Relaxed surfaces of Si2Cu3LiBeS6Se (Cc)

Miller indices refer to the conventional cell with roughly a = 6.3 Å, b = 26.3 Å, c = 6.3 Å, beta = 106.4°. A slab's termination, or an adsorbate's site, needn't be the most stable one. Unless it was free, the lattice is the bulk crystal's, which may come from another functional.

A (010) slab (2 Be, 6 Cu, 2 Li, 12 S, 2 Se and 4 Si atoms), relaxed in r2SCAN:
28
Lattice="6.2641 0 0 1.8127 6.0046 0 0 0 25.5449" pbc="T T F"
Se 2.986 2.097 6.773
Li 7.014 3.048 7.404
S 7.035 5.448 7.445
Si 3.449 0.377 8.081
Cu 3.946 2.612 8.937
S 3.83 5.071 8.959
Be 1.87 5.887 9.179
S 6.187 2.015 9.337
Cu 3.204 0.014 10.713
S 7.158 5.088 10.873
S 2.976 2.294 10.974
Si 0.936 2.912 11.032
Cu 0.068 0.003 12.732
S 4.034 5.274 12.738
S 6.259 2.272 12.807
Cu 4.106 3.005 12.813
Si 4.974 5.914 14.513
S 7.014 5.296 14.571
S 3.12 2.085 14.672
Cu 0.979 3.016 14.832
S 3.961 5.017 16.208
Be 4.096 2.885 16.366
S 6.056 2.069 16.586
Cu 1.72 5.615 16.608
Si 1.224 3.38 17.464
Li 2.976 0.046 18.141
S 2.996 2.446 18.1
Se 7.025 5.1 18.772

A (130) slab (6 Be, 18 Cu, 6 Li, 36 S, 6 Se and 12 Si atoms), relaxed in r2SCAN with the first 36 atoms held:
84
Lattice="6.2723 0 0 -2.7156 15.9461 0 0 0 29.162" pbc="T T F"
S 0.53 2.429 11.39
Cu -2.28 14.157 11.696
S 2.699 7.024 11.809
S -1.302 12.03 12.022
Cu 2.667 2.884 12.134
Li -1.273 7.495 12.189
S 3.653 0.883 12.561
Cu 0.769 12.649 12.703
S -0.209 5.578 13.007
Cu 5.808 1.326 13.127
Se 1.894 10.489 13.235
Be 1.796 5.997 13.506
Si 4.088 11.125 13.716
S -2.052 15.339 13.667
S 2.895 4.291 13.952
Se -1.242 9.034 14.228
Si 0.014 15.846 14.181
S 1.116 13.991 14.523
Si 4.961 4.585 14.612
S -0.389 2.719 14.938
Si 0.952 9.252 14.996
Be 3.122 14.303 15.094
S 1.834 7.344 15.223
S 4.024 12.349 15.434
Cu 1.766 3.085 15.557
S 2.761 1.066 15.953
Cu 3.905 7.754 16.048
Li 0.053 12.531 16.011
S 4.992 5.812 16.342
Cu 4.898 1.594 16.647
S 0.888 10.407 16.76
S 3.16 15.413 16.973
Cu 0.856 6.267 17.086
Li 3.189 10.878 17.14
S 1.842 4.266 17.513
Cu 1.674 0.086 17.655
S 0.387 8.595 7.078
S 2.64 13.156 7.471
S 1.653 2.252 8.041
Cu 2.107 15.105 8.121
Se 3.72 6.976 8.201
Cu 2.269 8.928 8.205
Cu -1.75 13.674 8.606
Si -0.378 7.723 8.738
S -0.298 11.919 8.724
S 4.784 1.097 8.982
Be 3.324 2.529 9.068
Se 0.568 5.584 9.166
Si 1.742 12.355 9.217
Si 0.614 1.314 9.599
S 2.891 10.53 9.608
Si 2.687 5.909 9.98
S -1.264 15.328 9.991
Be -1.34 10.819 10.11
S 3.688 4.049 10.383
S -0.508 8.911 10.532
Cu 0.938 15.65 10.506
Cu -0.431 4.441 11.032
S 1.865 13.6 10.982
Li 1.776 9.086 11.073
S 4.248 8.975 17.949
Cu 3.937 4.859 18.165
Se 0.104 13.871 18.171
Be -0.039 9.422 18.434
S 5.11 2.858 18.519
Si 2.29 14.504 18.642
S 1.128 7.724 18.882
Si 0.911 3.277 19.126
Se 3.234 12.481 19.318
Be 4.052 1.476 19.441
S 2.022 1.404 19.49
Si 3.172 8.115 19.637
S 4.18 6.251 19.987
Si -0.779 12.685 20.007
Cu 0.152 6.133 20.056
S -0.109 10.709 20.186
S 2.273 15.786 20.35
Cu 2.042 10.81 20.508
Cu 2.52 5.137 20.671
Li -1.609 15.772 20.917
S 0.676 4.165 21.044
S 3.178 9.184 21.397
Li 1.661 13.742 21.592
S -0.701 13.738 21.786

A (111) slab (6 Be, 18 Cu, 6 Li, 36 S, 6 Se and 12 Si atoms), relaxed in r2SCAN with the first 30 atoms held:
84
Lattice="10.0643 0 0 -2.5136 13.2988 0 0 0 25.3078" pbc="T T F"
Se 6.287 11.366 10.77
Li 2.272 13.257 10.837
Si 10.007 0.055 11.1
S 8.769 1.768 11.152
S 3.689 1.939 11.43
Cu 0.045 3.666 11.588
Si 5.03 3.653 11.63
S 3.822 5.372 11.794
S 8.855 5.545 11.819
Si -0.002 7.242 12.139
Cu 5.077 7.242 12.096
S 3.737 9.186 12.205
S -1.343 8.945 12.424
Li -0.247 11.012 12.406
Si 4.975 10.846 12.631
S -1.263 13.163 12.744
Se 3.768 12.847 12.868
Be 2.465 1.635 13.119
Cu 7.65 1.617 13.117
S 6.269 3.375 13.329
S 1.229 3.253 13.528
Cu 2.519 5.157 13.642
Cu 7.551 5.238 13.654
S 1.237 7.037 13.849
S 6.261 7.099 14.073
Cu 2.618 8.784 14.134
Be 7.497 8.767 14.131
S 6.282 10.572 14.264
Se 1.25 10.84 14.47
Li 7.299 12.732 14.538
Se 1.164 12.082 7.068
S 3.74 2.466 7.174
S 8.7 2.567 7.805
S 3.847 6.05 7.763
S -1.11 6.059 7.83
Si 4.379 0.715 8.057
Cu 4.713 4.085 8.324
S -1.308 9.798 8.368
Si -0.487 4.246 8.625
S 3.562 9.336 8.741
Li 4.664 11.45 8.72
S 6.292 0.394 8.933
Cu -0.339 7.862 8.886
Si -0.076 11.402 8.89
Se 1.105 0.064 9.088
Si 4.51 7.486 9.094
Cu 2.735 2.015 9.26
Be 7.491 2.1 9.403
S 1.352 3.959 9.638
Cu 7.798 5.62 9.761
Cu 2.768 5.87 9.794
S 6.292 3.784 9.863
S 6.336 7.479 10.115
S 1.273 7.625 10.423
Cu 7.763 9.301 10.363
Be 2.411 9.402 10.479
S 1.221 11.154 10.575
S 3.778 1.295 14.777
Si 2.403 12.795 14.764
S 8.697 1.37 15.111
Si -0.005 3.061 15.348
Cu 5.231 3.13 15.445
S 8.847 4.797 15.44
S 3.86 5.007 15.567
Cu 0.273 6.499 15.728
Si 5.081 6.723 15.908
S -1.423 8.795 15.898
S 3.683 8.406 16.173
Li 4.756 10.532 16.187
Cu 2.193 0.968 16.271
Be 7.041 1.397 16.342
Si -0.179 10.436 16.374
S 3.608 12.738 16.493
Cu 2.037 4.924 16.87
S 1.172 2.81 17.045
Cu 7.207 4.648 16.95
Se -1.304 12.286 16.957
Cu 8.542 6.952 17.332
Be 1.907 8.127 17.274
S 6.216 2.733 17.434
S 6.315 6.598 17.627
S 0.864 6.568 17.886
S 1.166 9.963 17.918
Li 1.455 12.382 17.863

A (101) slab (12 Be, 36 Cu, 12 Li, 72 S, 12 Se and 24 Si atoms), relaxed in r2SCAN with the first 84 atoms held:
168
Lattice="10.0643 0 0 0 26.3336 0 0 0 25.6263" pbc="T T F"
Li 2.76 1.001 10.75
Li 7.792 12.166 10.75
S 8.841 2.837 10.807
S 3.809 10.329 10.807
S 8.809 14.343 10.782
S 3.777 25.158 10.782
S 3.723 6.496 10.936
S 8.755 6.671 10.936
Se 3.778 14.048 10.949
Cu 2.41 16.131 10.905
Be 7.594 16.148 10.904
S 3.79 17.901 10.868
Cu 7.54 19.709 10.928
Cu 2.508 19.791 10.928
S 8.822 21.6 10.868
Be 2.562 23.352 10.904
Cu 7.442 23.369 10.905
Se 8.81 25.453 10.949
Si 7.603 1.134 10.996
Si 2.515 4.771 11.015
Cu 7.501 4.778 10.972
Cu 2.469 8.389 10.972
Si 7.548 8.396 11.015
Si 2.571 12.033 10.996
S 3.856 3.046 11.058
S 8.889 10.121 11.058
S 8.831 17.808 11.082
S 3.799 21.692 11.082
Li 0.247 14.168 12.618
Li 5.279 25.332 12.618
S 6.295 1.176 12.651
S 1.277 4.734 12.737
S 6.309 8.433 12.737
S 1.263 11.991 12.651
S 6.327 16.004 12.676
S 1.295 23.496 12.676
Se 1.264 0.881 12.818
Be 5.08 2.982 12.773
Cu 9.96 2.964 12.774
Cu 5.026 6.543 12.796
Cu 10.059 6.624 12.796
Be 0.048 10.185 12.773
Cu 4.928 10.203 12.774
Se 6.296 12.286 12.818
Cu 4.987 17.944 12.841
S 1.21 19.663 12.805
S 6.242 19.838 12.805
Cu 10.019 21.556 12.841
Si 5.089 14.301 12.864
S 1.343 16.212 12.926
Si 0.002 17.938 12.884
Si 5.034 21.563 12.884
S 6.375 23.288 12.926
Si 0.057 25.199 12.864
S 6.317 4.641 12.95
S 1.285 8.525 12.95
Li 7.797 1.001 14.487
S 3.814 2.837 14.545
S 8.846 10.329 14.545
Li 2.765 12.166 14.487
S 3.782 14.343 14.519
S 8.814 25.158 14.519
Be 2.567 16.148 14.642
Cu 7.447 16.131 14.642
S 8.827 17.901 14.605
S 3.795 21.6 14.605
Cu 2.415 23.369 14.642
Be 7.599 23.352 14.642
Si 2.576 1.134 14.733
Cu 2.474 4.778 14.709
S 8.76 6.496 14.674
S 3.728 6.671 14.674
Cu 7.506 8.389 14.709
Si 7.608 12.033 14.733
Se 8.815 14.048 14.686
Cu 2.513 19.709 14.665
Cu 7.545 19.791 14.665
Se 3.783 25.453 14.686
S 8.894 3.046 14.795
Si 7.553 4.771 14.752
Si 2.52 8.396 14.752
S 3.861 10.121 14.795
S 3.804 17.808 14.819
S 8.836 21.692 14.819
S 3.796 2.978 6.781
S 8.829 10.189 6.781
S 8.668 6.53 6.879
S 3.635 6.636 6.879
Se 8.917 13.862 7.186
Se 3.885 25.639 7.186
S 8.904 3.096 7.396
S 3.871 10.07 7.396
Cu 2.815 4.744 7.683
Cu 7.847 8.423 7.683
Si 3.173 1.355 7.892
Si 8.206 11.812 7.892
Si 8.025 4.878 7.953
Si 2.993 8.289 7.953
S 1.266 1.154 8.811
S 6.298 12.013 8.811
S 1.366 15.898 8.828
S 6.398 23.602 8.828
Cu 4.817 2.813 8.896
Cu 9.785 6.458 8.881
Cu 4.753 6.709 8.881
Cu 9.849 10.354 8.896
Li 5.447 14.275 8.932
S 1.279 19.661 8.879
S 6.311 19.84 8.879
Li 0.415 25.226 8.932
Se 6.426 0.859 9.015
Be 0.06 2.908 9.038
S 6.188 4.782 8.997
S 1.156 8.384 8.997
Be 5.092 10.258 9.038
Se 1.394 12.308 9.015
Si 0.069 14.282 9.107
Si 5.101 25.218 9.107
S 6.521 16.414 9.154
S 1.489 23.087 9.154
S 1.242 4.651 9.255
S 6.275 8.516 9.255
Cu 0.422 17.742 9.587
Cu 5.454 21.758 9.587
Si 5.579 18.169 9.815
Si 0.547 21.332 9.815
Cu 5.422 2.731 16.041
Be 0.491 3.236 15.994
Cu 0.437 6.453 16.048
Cu 5.469 6.713 16.048
Be 5.523 9.93 15.994
Cu 0.39 10.436 16.041
S 1.365 1.292 16.442
S 6.397 11.875 16.442
S 1.413 15.889 16.376
S 6.445 23.611 16.376
S 6.378 4.697 16.48
S 1.346 8.47 16.48
Li 5.241 14.076 16.462
Cu 9.824 18.194 16.534
Cu 4.792 21.306 16.534
Li 0.209 25.425 16.462
Si 0.187 14.183 16.608
S 6.259 19.55 16.57
S 1.227 19.95 16.57
Si 5.219 25.318 16.608
S 6.365 16.153 16.715
Si 4.972 17.856 16.691
Si 10.004 21.645 16.691
S 1.333 23.348 16.715
S 1.466 4.669 16.792
S 6.498 8.498 16.792
Se 6.412 0.854 16.936
Se 1.38 12.313 16.936
Li 3.553 1.145 17.802
Li 8.586 12.021 17.802
Be 8.149 16.285 17.846
Be 3.116 23.216 17.846
Cu 8.04 19.56 17.968
Cu 3.008 19.941 17.968
Cu 1.512 17.473 18.086
Cu 6.544 22.027 18.086
S 8.912 14.393 18.22
S 3.88 25.108 18.22
S 3.733 17.836 18.403
S 8.765 21.664 18.403
S 9.195 17.749 18.651
S 4.163 21.751 18.651
